Relaxed structures: P4/nmm BaZrN2(001) on P-62m SrAs(10-10)

6 cells of BaZrN2(001) on 2 of SrAs(10-10), with [100] along [1-210]; the film is strained by +0.0% and −0.8% in the plane and +0.6% along its normal. The learned potential PET-MAD placed the film on the substrate, for up to three pairs of terminations. DFT then relaxed up to 6 Å on each side of the interface, with the rest of the substrate held and the rest of the film rigid, and the same atoms of each slab alone.

The interface (48 As, 36 Ba, 72 N, 48 Sr and 36 Zr atoms), relaxed in r2SCAN+rVV10:
240
Lattice="0 8.2628 0 -12.4844 0 0 0 0 67.2" pbc="T T F"
Sr -9.363 2.33 7.568
Sr -3.121 2.33 7.568
As -11.238 0.028 7.66
As -7.496 0.028 7.655
As -4.996 0.028 7.66
As -1.254 0.028 7.655
Sr -6.241 5.605 7.796
Sr 0.001 5.605 7.796
As -10.617 4.143 9.854
As -8.106 4.144 9.851
As -4.375 4.143 9.854
As -1.864 4.144 9.851
Sr -9.364 7.087 9.948
Sr -3.122 7.087 9.948
Sr -6.246 1.588 10.008
Sr -0.003 1.588 10.008
Sr -6.242 5.413 12.161
Sr 0 5.413 12.161
As -11.208 0 12.325
As -7.519 0 12.325
As -4.966 0 12.325
As -1.277 0 12.325
Sr -9.363 2.665 12.481
Sr -3.121 2.665 12.481
Sr -9.363 6.796 14.555
Sr -3.121 6.796 14.555
As -11.208 4.131 14.711
As -7.519 4.131 14.711
As -4.966 4.131 14.711
As -1.277 4.131 14.711
Sr -6.242 1.282 14.876
Sr 0 1.282 14.876
As -10.609 0 17.096
As -8.118 0 17.096
As -4.367 0 17.096
As -1.875 0 17.096
Sr -9.363 2.934 17.096
Sr -3.121 2.934 17.096
Sr -6.242 5.699 17.096
Sr 0 5.699 17.096
Sr -6.242 1.282 19.316
Sr 0 1.282 19.316
As -11.208 4.131 19.481
As -7.519 4.131 19.481
As -4.966 4.131 19.481
As -1.277 4.131 19.481
Sr -9.363 6.796 19.637
Sr -3.121 6.796 19.637
Sr -9.363 2.665 21.711
Sr -3.121 2.665 21.711
As -11.208 0 21.866
As -7.519 0 21.866
As -4.966 0 21.866
As -1.277 0 21.866
Sr -6.242 5.413 22.031
Sr 0 5.413 22.031
Sr -6.242 1.568 24.252
Sr 0 1.568 24.252
As -10.609 4.131 24.252
As -8.118 4.131 24.252
As -4.367 4.131 24.252
As -1.875 4.131 24.252
Sr -9.363 7.065 24.252
Sr -3.121 7.065 24.252
Sr -6.242 5.413 26.472
Sr 0 5.413 26.472
As -11.208 0 26.637
As -7.519 0 26.637
As -4.966 0 26.637
As -1.277 0 26.637
Sr -9.363 2.665 26.792
Sr -3.121 2.665 26.792
Sr -9.363 6.796 28.867
Sr -3.121 6.796 28.867
As -11.208 4.131 29.022
As -7.519 4.131 29.022
As -4.966 4.131 29.022
As -1.277 4.131 29.022
Sr -6.242 1.282 29.187
Sr 0 1.282 29.187
Sr 0 5.735 31.298
Sr -6.244 5.808 31.33
Sr -9.319 2.94 31.374
Sr -3.167 2.935 31.376
As -10.604 8.246 31.485
As -1.882 8.244 31.496
As -8.11 0.044 31.627
As -4.378 0.042 31.631
Sr -12.476 1.43 33.481
As -11.223 4.083 33.548
As -1.253 4.082 33.536
As -7.511 4.248 33.571
As -4.984 4.24 33.563
Sr -6.258 1.553 33.888
Sr -9.597 6.482 34.017
Sr -2.9 6.47 34.033
Ba -0.057 4.062 36.545
Ba -8.4 4.008 36.623
Ba -4.243 4.046 36.645
N -10.297 6.269 36.849
N -2.272 6.268 36.844
N -6.29 1.913 36.876
Ba -8.336 8.228 36.892
Ba -4.234 8.242 36.886
Ba -0.047 8.195 36.896
N -10.541 1.896 36.982
N -2.034 1.894 36.985
N -6.283 6.261 37.025
Zr -10.475 2.013 38.932
Zr -6.292 2.015 38.891
Zr -2.108 2.015 38.932
Zr -10.426 6.143 38.855
Zr -2.155 6.144 38.854
Zr -6.292 6.144 38.956
N -0.049 6.154 39.511
N -8.372 2.007 39.605
N -4.212 2.006 39.606
N -0.049 2.007 39.723
N -10.454 4.097 39.657
N -6.291 4.057 39.673
N -2.128 4.099 39.657
N -8.384 6.152 39.67
N -4.199 6.151 39.667
N -10.457 8.192 39.66
N -6.292 8.233 39.684
N -2.127 8.192 39.659
Zr -8.377 4.077 40.382
Zr -4.205 4.077 40.382
Zr -0.049 4.098 40.373
Zr -8.377 8.213 40.398
Zr -4.206 8.213 40.398
Zr -0.05 8.193 40.393
N -8.372 4.08 42.377
N -4.211 4.08 42.377
N -0.049 4.08 42.377
N -8.372 8.211 42.377
N -4.211 8.211 42.377
N -0.049 8.211 42.377
Ba -10.453 2.014 42.57
Ba -6.291 2.014 42.57
Ba -2.13 2.014 42.57
Ba -10.453 6.145 42.57
Ba -6.291 6.145 42.57
Ba -2.13 6.145 42.57
Ba -8.372 4.08 45.122
Ba -4.211 4.08 45.122
Ba -0.049 4.08 45.122
Ba -8.372 8.211 45.122
Ba -4.211 8.211 45.122
Ba -0.049 8.211 45.122
N -10.453 2.014 45.315
N -6.291 2.014 45.315
N -2.13 2.014 45.315
N -10.453 6.145 45.315
N -6.291 6.145 45.315
N -2.13 6.145 45.315
Zr -10.453 2.014 47.31
Zr -6.292 2.014 47.31
Zr -2.13 2.014 47.31
Zr -10.453 6.145 47.31
Zr -6.292 6.145 47.31
Zr -2.13 6.145 47.31
N -8.372 2.014 48.035
N -4.211 2.014 48.035
N -0.049 2.014 48.035
N -8.372 6.145 48.035
N -4.211 6.145 48.035
N -0.049 6.145 48.035
N -10.453 4.08 48.067
N -6.292 4.08 48.067
N -2.13 4.08 48.067
N -10.453 8.211 48.067
N -6.292 8.211 48.067
N -2.13 8.211 48.067
Zr -8.372 4.08 48.793
Zr -4.211 4.08 48.793
Zr -0.049 4.08 48.793
Zr -8.372 8.211 48.793
Zr -4.211 8.211 48.793
Zr -0.049 8.211 48.793
N -8.372 4.08 50.787
N -4.211 4.08 50.787
N -0.049 4.08 50.787
N -8.372 8.211 50.787
N -4.211 8.211 50.787
N -0.049 8.211 50.787
Ba -10.453 2.014 50.98
Ba -6.291 2.014 50.98
Ba -2.13 2.014 50.98
Ba -10.453 6.145 50.98
Ba -6.291 6.145 50.98
Ba -2.13 6.145 50.98
Ba -8.372 4.08 53.532
Ba -4.211 4.08 53.532
Ba -0.049 4.08 53.532
Ba -8.372 8.211 53.532
Ba -4.211 8.211 53.532
Ba -0.049 8.211 53.532
N -10.453 2.014 53.725
N -6.291 2.014 53.725
N -2.13 2.014 53.725
N -10.453 6.145 53.725
N -6.291 6.145 53.725
N -2.13 6.145 53.725
Zr -10.453 2.014 55.716
Zr -6.291 2.014 55.716
Zr -2.13 2.014 55.716
Zr -10.453 6.146 55.716
Zr -6.291 6.146 55.716
Zr -2.13 6.146 55.716
N -8.373 2.011 56.424
N -4.211 2.011 56.424
N -0.05 2.011 56.424
N -8.373 6.143 56.424
N -4.211 6.143 56.424
N -0.05 6.143 56.424
N -10.451 4.077 56.461
N -6.289 4.077 56.461
N -2.128 4.077 56.461
N -10.451 8.208 56.461
N -6.289 8.208 56.461
N -2.128 8.208 56.461
Zr -8.372 4.077 57.183
Zr -4.211 4.077 57.183
Zr -0.05 4.077 57.183
Zr -8.372 8.209 57.183
Zr -4.211 8.209 57.183
Zr -0.05 8.209 57.183
N -8.372 4.076 59.16
N -4.211 4.076 59.16
N -0.05 4.076 59.16
N -8.372 8.207 59.16
N -4.211 8.207 59.16
N -0.05 8.207 59.16
Ba -10.446 2.012 59.515
Ba -6.285 2.012 59.515
Ba -2.123 2.012 59.515
Ba -10.446 6.144 59.515
Ba -6.285 6.144 59.515
Ba -2.123 6.144 59.515

The strained slab of P4/nmm BaZrN2(001) alone (36 Ba, 72 N and 36 Zr atoms), relaxed in r2SCAN+rVV10:
144
Lattice="0 8.2628 0 -12.4844 0 0 0 0 36" pbc="T T F"
Ba -8.357 4.111 6.625
Ba -4.198 4.113 6.624
Ba -0.034 4.11 6.624
Ba -8.359 8.243 6.622
Ba -4.196 8.244 6.623
Ba -0.036 8.241 6.624
N -10.462 2.049 6.89
N -6.301 2.05 6.89
N -2.139 2.05 6.89
N -10.462 6.181 6.89
N -6.3 6.181 6.89
N -2.139 6.182 6.89
Zr -10.454 2.048 8.867
Zr -6.293 2.049 8.867
Zr -2.131 2.049 8.867
Zr -10.454 6.18 8.867
Zr -6.293 6.18 8.867
Zr -2.131 6.18 8.867
N -8.374 2.049 9.594
N -4.213 2.049 9.594
N -0.051 2.049 9.594
N -10.455 4.114 9.621
N -6.294 4.114 9.621
N -2.132 4.114 9.622
N -8.374 6.18 9.594
N -4.213 6.18 9.594
N -0.051 6.18 9.594
N -10.456 8.246 9.622
N -6.294 8.246 9.622
N -2.132 8.246 9.622
Zr -8.374 4.114 10.345
Zr -4.213 4.114 10.345
Zr -0.052 4.114 10.345
Zr -8.375 8.246 10.345
Zr -4.213 8.246 10.345
Zr -0.052 8.246 10.345
N -8.376 4.115 12.335
N -4.214 4.115 12.335
N -0.053 4.115 12.335
N -8.376 8.246 12.335
N -4.214 8.246 12.335
N -0.053 8.246 12.335
Ba -10.457 2.049 12.528
Ba -6.295 2.049 12.528
Ba -2.134 2.049 12.528
Ba -10.457 6.18 12.528
Ba -6.295 6.18 12.528
Ba -2.134 6.18 12.528
Ba -8.376 4.115 15.08
Ba -4.214 4.115 15.08
Ba -0.053 4.115 15.08
Ba -8.376 8.246 15.08
Ba -4.214 8.246 15.08
Ba -0.053 8.246 15.08
N -10.457 2.049 15.273
N -6.295 2.049 15.273
N -2.134 2.049 15.273
N -10.457 6.18 15.273
N -6.295 6.18 15.273
N -2.134 6.18 15.273
Zr -10.457 2.049 17.268
Zr -6.295 2.049 17.268
Zr -2.134 2.049 17.268
Zr -10.457 6.18 17.268
Zr -6.295 6.18 17.268
Zr -2.134 6.18 17.268
N -8.376 2.049 17.993
N -4.214 2.049 17.993
N -0.053 2.049 17.993
N -10.457 4.115 18.026
N -6.295 4.115 18.026
N -2.134 4.115 18.026
N -8.376 6.18 17.993
N -4.214 6.18 17.993
N -0.053 6.18 17.993
N -10.457 8.246 18.026
N -6.295 8.246 18.026
N -2.134 8.246 18.026
Zr -8.376 4.115 18.751
Zr -4.214 4.115 18.751
Zr -0.053 4.115 18.751
Zr -8.376 8.246 18.751
Zr -4.214 8.246 18.751
Zr -0.053 8.246 18.751
N -8.376 4.115 20.746
N -4.214 4.115 20.746
N -0.053 4.115 20.746
N -8.376 8.246 20.746
N -4.214 8.246 20.746
N -0.053 8.246 20.746
Ba -10.457 2.049 20.939
Ba -6.295 2.049 20.939
Ba -2.134 2.049 20.939
Ba -10.457 6.18 20.939
Ba -6.295 6.18 20.939
Ba -2.134 6.18 20.939
Ba -8.376 4.115 23.49
Ba -4.214 4.115 23.49
Ba -0.053 4.115 23.49
Ba -8.376 8.246 23.49
Ba -4.214 8.246 23.49
Ba -0.053 8.246 23.49
N -10.457 2.049 23.683
N -6.295 2.049 23.683
N -2.134 2.049 23.683
N -10.457 6.18 23.683
N -6.295 6.18 23.683
N -2.134 6.18 23.683
Zr -10.456 2.049 25.674
Zr -6.295 2.049 25.674
Zr -2.133 2.049 25.674
Zr -10.456 6.181 25.674
Zr -6.295 6.181 25.674
Zr -2.133 6.181 25.674
N -8.376 2.046 26.382
N -4.215 2.046 26.382
N -0.053 2.046 26.382
N -10.454 4.112 26.419
N -6.293 4.112 26.419
N -2.131 4.112 26.419
N -8.376 6.178 26.382
N -4.215 6.178 26.382
N -0.053 6.178 26.382
N -10.454 8.243 26.419
N -6.293 8.243 26.419
N -2.131 8.243 26.419
Zr -8.376 4.112 27.141
Zr -4.215 4.112 27.141
Zr -0.053 4.112 27.141
Zr -8.376 8.244 27.141
Zr -4.215 8.244 27.141
Zr -0.053 8.244 27.141
N -8.376 4.111 29.119
N -4.215 4.111 29.119
N -0.053 4.111 29.119
N -8.376 8.243 29.119
N -4.215 8.243 29.119
N -0.053 8.243 29.119
Ba -10.45 2.047 29.473
Ba -6.288 2.047 29.473
Ba -2.127 2.047 29.473
Ba -10.45 6.179 29.473
Ba -6.288 6.179 29.473
Ba -2.127 6.179 29.473
